Relaxed surfaces of Ba2CaTeO6 (Fm-3m)

Miller indices refer to the conventional cell with roughly a = 8.4 Å. A slab's termination, or an adsorbate's site, needn't be the most stable one. Unless it was free, the lattice is the bulk crystal's, which may come from another functional.

A (100) slab (6 Ba, 3 Ca, 18 O and 3 Te atoms), relaxed in r2SCAN+rVV10 with the first 10 atoms held:
30
Lattice="5.9237 0 0 0 5.9237 0 0 0 26.4395" pbc="T T F"
O 2.962 2.962 12.089
Ba 2.962 0 12.257
Ba 0 2.962 12.257
O 0 0 12.424
Te 0 0 14.351
O 1.362 1.362 14.351
O 4.561 1.362 14.351
Ca 2.962 2.962 14.351
O 1.362 4.561 14.351
O 4.561 4.561 14.351
O 0 0 7.875
Ba 2.962 0 8.191
Ba 0 2.962 8.191
O 2.962 2.962 8.215
Ca 0 0 10.087
O 1.601 1.601 10.161
O 4.322 1.601 10.161
Te 2.962 2.962 10.155
O 1.601 4.322 10.161
O 4.322 4.322 10.161
O 0 0 16.319
Ba 2.962 0 16.476
Ba 0 2.962 16.476
O 2.962 2.962 16.519
Te 2.962 2.962 18.378
O 1.625 1.625 18.507
O 4.299 1.625 18.507
O 1.625 4.299 18.507
O 4.299 4.299 18.507
Ca 0 0 18.658

A (111) slab (12 Ba, 6 Ca, 36 O and 6 Te atoms), relaxed in r2SCAN+rVV10:
60
Lattice="5.9237 0 0 0 10.2601 0 0 0 30.3099" pbc="T T F"
Ca 0 3.419 8.098
O 1.583 4.332 9.09
O 4.34 4.332 9.09
O 0 1.617 9.169
Ba 2.962 1.447 9.326
O 2.962 6.737 9.255
Ba 0 7.058 9.253
O 1.393 9.478 9.296
O 4.53 9.478 9.296
Te 2.962 5.127 10.218
Te 0 0.006 10.304
O 2.962 3.506 11.289
O 1.345 0.849 11.43
O 4.578 0.849 11.43
O 1.574 5.844 11.399
O 4.349 5.844 11.399
Ba 2.962 8.499 11.4
O 0 8.704 11.482
Ba 0 3.439 11.581
Ca 2.962 1.717 12.766
Ca 0 6.832 12.751
Ba 2.962 5.155 13.921
Ba 0 10.235 13.932
O 1.363 2.664 14.026
O 4.561 2.664 14.026
O 1.599 7.755 14.048
O 4.325 7.755 14.048
O 0 5.01 14.074
O 2.962 10.131 14.05
Te 0 3.42 15.155
Te 2.962 8.55 15.155
O 0 1.83 16.236
O 1.363 4.176 16.284
O 4.561 4.176 16.284
O 2.962 6.969 16.26
O 1.599 9.345 16.262
O 4.325 9.345 16.262
Ba 2.962 1.685 16.389
Ba 0 6.865 16.378
Ca 2.962 5.123 17.544
Ca 0 0.008 17.559
Ba 0 3.401 18.729
O 0 8.396 18.828
O 1.574 0.996 18.911
O 4.349 0.996 18.911
O 1.345 5.991 18.88
O 4.578 5.991 18.88
Ba 2.962 8.601 18.91
O 2.962 3.334 19.021
Te 0 6.834 20.006
Te 2.962 1.713 20.092
Ba 2.962 5.393 20.984
O 1.393 7.622 21.014
O 4.53 7.622 21.014
O 2.962 0.103 21.055
O 0 5.223 21.141
Ba 0 10.043 21.057
O 1.583 2.508 21.22
O 4.34 2.508 21.22
Ca 0 3.421 22.211

A (110) slab (8 Ba, 4 Ca, 24 O and 4 Te atoms), relaxed in r2SCAN+rVV10:
40
Lattice="5.9237 0 0 0 8.3773 0 0 0 27.4099" pbc="T T F"
O 1.477 0 8.102
O 4.446 0 8.102
Te 0 0 9.248
Ba 2.962 1.816 9.305
Ba 2.962 6.561 9.305
O 0 1.97 9.369
Ca 0 4.189 9.356
O 0 6.407 9.369
O 1.335 0 10.739
O 4.588 0 10.739
O 1.629 4.189 10.746
O 4.295 4.189 10.746
Te 2.962 4.189 12.143
Ba 0 2.039 12.206
O 2.962 2.264 12.158
O 2.962 6.113 12.158
Ba 0 6.338 12.206
Ca 2.962 0 12.318
O 1.59 4.189 13.489
O 4.334 4.189 13.489
O 1.372 0 13.92
O 4.552 0 13.92
Ca 0 4.189 15.092
Ba 2.962 2.15 15.204
Ba 2.962 6.228 15.204
Te 0 0 15.267
O 0 1.925 15.252
O 0 6.453 15.252
O 1.333 0 16.663
O 4.591 0 16.663
O 1.627 4.189 16.671
O 4.297 4.189 16.671
O 2.962 2.218 18.041
O 2.962 6.159 18.041
Ca 2.962 0 18.053
Ba 0 2.372 18.104
Ba 0 6.005 18.104
Te 2.962 4.189 18.162
O 1.485 4.189 19.308
O 4.439 4.189 19.308

A (210) slab (12 Ba, 6 Ca, 36 O and 6 Te atoms), relaxed in r2SCAN+rVV10:
60
Lattice="8.3773 0 0 -4.1887 9.3661 0 0 0 27.0393" pbc="T T F"
Ba 1.902 8.815 8.116
O 0.14 3.857 8.186
O 1.942 5.851 8.537
O 4.533 1.253 8.807
O -1.856 5.506 8.894
Ca 4.242 5.739 8.918
O -0.169 0.79 9.005
Te 0.072 5.541 8.966
O 0 7.393 9.379
Ba 2.132 2.482 9.536
Ba 6.349 2.759 9.798
O 4.146 7.562 9.999
Ca 4.129 0.004 10.661
O 4.084 4.441 10.69
O 0.203 4.99 10.735
Te 4.171 9.355 10.724
O 1.895 0.056 10.758
O 2.227 9.259 10.822
O -0.056 1.75 11.528
Ba -2.097 6.615 11.673
Ba 2.132 6.608 11.738
O 4.187 1.953 11.849
O 6.113 3.808 12.449
Te 4.186 3.744 12.528
O 4.233 8.573 12.491
Ca 0.014 3.729 12.584
O 2.271 3.727 12.635
O -0.094 8.194 12.698
O 4.201 5.546 13.233
Ba 2.099 0.944 13.521
Ba 6.278 0.929 13.518
O -0.013 5.693 13.807
O 4.283 3.046 14.341
O 1.917 7.512 14.404
O -0.045 2.667 14.548
Te 0.003 7.496 14.511
Ca 4.175 7.51 14.455
O -1.924 7.431 14.591
O 0.001 9.286 15.191
Ba 2.057 4.631 15.301
Ba 6.285 4.624 15.367
O 0.056 0.123 15.512
O 1.962 1.98 16.218
O 6.482 1.817 16.281
Te 0.017 1.885 16.315
O 3.985 6.249 16.304
O 0.105 6.798 16.35
Ca 4.248 1.87 16.378
O 0.043 3.678 17.041
Ba -2.16 8.48 17.241
Ba 2.057 8.757 17.504
O 4.188 3.846 17.661
O 0.169 1.083 18.035
Ca -0.053 5.5 18.121
O -2.333 5.734 18.145
Te 4.117 5.698 18.074
O 3.844 0.62 18.232
O 2.247 5.388 18.503
Ba 2.286 2.425 18.923
O 4.048 7.382 18.854
